Relaxed point defects in La2Y3WTaO12 (C2)

Each is one defect in a periodic cell, named by the atoms that it adds and removes. Nearby atoms may have rearranged, and its site needn't be the most stable one. Unless it was free, the lattice is the bulk crystal's, which may come from another functional.

One W vacancy (La12O72Ta6W5Y18), relaxed in r2SCAN:
113
Lattice="-3.7124 8.8375 -7.2661 -3.7124 -8.8375 -7.2661 -19.9853 0 -14.5812" pbc="T T T"
Y -25.911 -2.833 -26.463
O -24.221 -1.449 -25.906
O -24.171 1.541 -25.865
La -20.853 0.036 -23.159
O -23.19 -2.715 -23.109
O -23.308 0.061 -23.114
O -23.196 3.04 -23.095
O -21.846 -4.483 -21.237
O -21.933 -1.299 -21.19
O -21.882 1.425 -21.19
O -21.914 4.663 -21.226
O -22.122 -7.339 -21.056
O -22.359 7.62 -21.14
La -20.185 -2.959 -20.517
O -17.82 -2.951 -20.534
La -20.199 3.034 -20.495
O -17.831 2.999 -20.532
O -18.042 0.047 -20.432
Y -22.188 -5.902 -19.257
Y -22.101 0.069 -19.189
O -20.428 -1.401 -18.669
O -20.443 1.508 -18.683
O -20.493 4.533 -18.698
O -20.467 -4.399 -18.645
Y -18.722 -5.829 -18.212
Y -18.64 0.057 -18.236
Y -18.712 5.885 -18.207
O -16.827 1.46 -17.873
O -16.961 -4.382 -17.756
O -16.856 -1.422 -17.806
O -17.015 -7.284 -17.703
O -16.973 4.458 -17.747
O -17.007 7.358 -17.714
Y -15.239 -5.813 -17.199
Y -15.16 0.042 -17.225
Y -15.283 5.876 -17.152
O -18.965 0.458 -16.156
O -19.548 3.412 -16.109
O -19.535 -3.147 -16.006
O -13.087 -2.878 -15.996
La -17.183 -2.834 -15.957
O -13.071 2.946 -15.992
O -13.264 0.009 -15.859
La -17.354 2.705 -15.882
La -10.774 0.073 -15.843
O -15.51 1.347 -15.254
O -15.447 -7.238 -15.233
O -15.523 -4.431 -15.247
O -15.463 -1.37 -15.224
O -15.456 4.426 -15.233
O -15.516 7.272 -15.238
W -13.705 -7.458 -14.557
Ta -13.705 -4.176 -14.557
W -13.705 -1.551 -14.557
Ta -13.705 1.651 -14.557
W -13.705 4.275 -14.557
Ta -13.705 7.568 -14.557
O -11.963 -7.238 -13.88
O -11.887 -4.431 -13.866
O -11.947 -1.37 -13.889
O -11.9 1.347 -13.859
O -11.954 4.426 -13.88
O -11.894 7.272 -13.876
O -14.146 0.009 -13.255
La -16.636 0.073 -13.271
La -10.227 -2.834 -13.157
La -10.056 2.705 -13.231
O -7.875 -3.147 -13.107
O -14.323 -2.878 -13.118
O -14.339 2.946 -13.122
O -8.445 0.458 -12.957
O -7.862 3.412 -13.004
Y -12.127 5.876 -11.961
Y -12.172 -5.813 -11.914
Y -12.25 0.042 -11.888
O -10.395 -7.284 -11.41
O -10.45 -4.382 -11.357
O -10.437 4.458 -11.366
O -10.403 7.358 -11.399
O -10.555 -1.422 -11.307
O -10.583 1.46 -11.241
Y -8.688 -5.829 -10.901
Y -8.77 0.057 -10.877
Y -8.698 5.885 -10.906
O -6.944 -4.399 -10.468
O -6.982 -1.401 -10.444
O -6.967 1.508 -10.43
O -6.917 4.533 -10.416
Y -5.222 -5.902 -9.856
Y -5.31 0.069 -9.925
O -9.368 0.047 -8.681
O -9.591 -2.951 -8.58
La -7.225 -2.959 -8.596
O -9.579 2.999 -8.581
La -7.211 3.034 -8.618
O -5.288 -7.339 -8.057
O -5.052 7.62 -7.973
O -5.564 -4.483 -7.876
O -5.477 -1.299 -7.923
O -5.528 1.425 -7.924
O -5.496 4.663 -7.888
Ta -3.712 -8.785 -7.266
Ta -3.712 -4.448 -7.266
W -3.712 -1.468 -7.266
Ta -3.712 1.671 -7.266
W -3.712 4.663 -7.266
O -4.22 -2.715 -6.005
La -6.557 0.036 -5.955
O -4.103 0.061 -6
O -4.214 3.04 -6.019
O -3.189 -1.449 -3.207
O -3.24 1.541 -3.248
Y -1.499 -2.833 -2.651
